Relaxed surfaces of PtSbSe (P213)

Miller indices refer to the conventional cell with roughly a = 6.3 Å. A slab's termination, or an adsorbate's site, needn't be the most stable one. Unless it was free, the lattice is the bulk crystal's, which may come from another functional.

A (100) slab with C added as an adsorbate (1 C, 8 Pt, 8 Sb and 8 Se atoms), relaxed in RPBE with the first 16 atoms held:
25
Lattice="6.4788 0 0 0 6.4788 0 0 0 25.6029" pbc="T T F"
Sb 2.422 1.009 5.841
Se 0.884 4.183 5.98
Pt 0.086 0.097 6.796
Pt 3.183 3.369 6.818
Sb 5.707 2.547 7.338
Se 3.994 5.817 7.321
Se 2.417 2.294 9.217
Sb 0.8 5.575 9.168
Pt 0.01 3.098 9.936
Pt 3.225 6.358 9.989
Sb 4.019 3.894 10.68
Se 5.694 0.634 10.751
Sb 2.46 0.654 12.423
Se 0.785 3.873 12.351
Pt 3.254 3.118 13.114
Pt 6.469 6.338 13.167
Sb 5.679 2.313 13.907
Se 4.043 5.546 13.905
Se 2.548 2.465 15.676
Sb 0.717 5.836 15.807
Pt 3.308 6.389 16.212
Pt 0.013 3.117 16.299
C 6.118 1.151 16.787
Sb 4.134 4.058 17.302
Se 4.895 0.605 18.094

A (100) slab with C added as an adsorbate (1 C, 8 Pt, 8 Sb and 8 Se atoms), relaxed in RPBE with the first 16 atoms held:
25
Lattice="6.4788 0 0 0 6.4788 0 0 0 25.6029" pbc="T T F"
Sb 2.422 1.009 5.841
Se 0.884 4.183 5.98
Pt 0.086 0.097 6.796
Pt 3.183 3.369 6.818
Sb 5.707 2.547 7.338
Se 3.994 5.817 7.321
Se 2.417 2.294 9.217
Sb 0.8 5.575 9.168
Pt 0.01 3.098 9.936
Pt 3.225 6.358 9.989
Sb 4.019 3.894 10.68
Se 5.694 0.634 10.751
Sb 2.46 0.654 12.423
Se 0.785 3.873 12.351
Pt 3.254 3.118 13.114
Pt 6.469 6.338 13.167
Se 4.057 5.533 13.872
Sb 5.699 2.34 13.986
Se 2.592 2.607 15.753
Sb 0.702 5.884 15.764
Pt 3.494 0.151 16.241
Pt 0.056 3.398 16.325
C 5.416 0.479 16.723
Sb 4.195 4.239 17.295
Se 5.904 1.593 18.131

A (100) slab (8 Pt, 8 Sb and 8 Se atoms), relaxed in RPBE with the first 16 atoms held:
24
Lattice="6.4788 0 0 0 6.4788 0 0 0 25.6029" pbc="T T F"
Sb 2.422 1.009 5.841
Se 0.884 4.183 5.98
Pt 0.086 0.097 6.796
Pt 3.183 3.369 6.818
Sb 5.707 2.547 7.338
Se 3.994 5.817 7.321
Se 2.417 2.294 9.217
Sb 0.8 5.575 9.168
Pt 0.01 3.098 9.936
Pt 3.225 6.358 9.989
Sb 4.019 3.894 10.68
Se 5.694 0.634 10.751
Sb 2.46 0.654 12.423
Se 0.785 3.873 12.351
Pt 3.254 3.118 13.114
Pt 6.469 6.338 13.167
Sb 5.679 2.337 13.936
Se 4.061 5.534 13.887
Se 2.483 2.577 15.782
Sb 0.773 5.786 15.763
Pt 3.295 0.131 16.284
Pt 6.393 3.337 16.308
Se 5.598 0.943 17.125
Sb 4.056 4.25 17.263

A (100) slab with CH3 added as an adsorbate (1 C, 3 H, 8 Pt, 8 Sb and 8 Se atoms), relaxed in RPBE with the first 16 atoms held:
28
Lattice="6.4788 0 0 0 6.4788 0 0 0 25.6029" pbc="T T F"
Sb 2.422 1.009 5.841
Se 0.884 4.183 5.98
Pt 0.086 0.097 6.796
Pt 3.183 3.369 6.818
Sb 5.707 2.547 7.338
Se 3.994 5.817 7.321
Se 2.417 2.294 9.217
Sb 0.8 5.575 9.168
Pt 0.01 3.098 9.936
Pt 3.225 6.358 9.989
Sb 4.019 3.894 10.68
Se 5.694 0.634 10.751
Sb 2.46 0.654 12.423
Se 0.785 3.873 12.351
Pt 3.254 3.118 13.114
Pt 6.469 6.338 13.167
Se 4.049 5.512 13.826
Sb 5.675 2.332 13.938
Sb 0.701 5.807 15.812
Se 2.339 2.556 15.917
Pt 6.357 3.323 16.405
Pt 3.139 0.222 16.498
Sb 4.013 4.309 17.141
Se 5.524 0.963 17.222
C 3.565 3.812 19.227
H 3.796 2.758 19.408
H 2.502 4.016 19.399
H 4.185 4.459 19.859
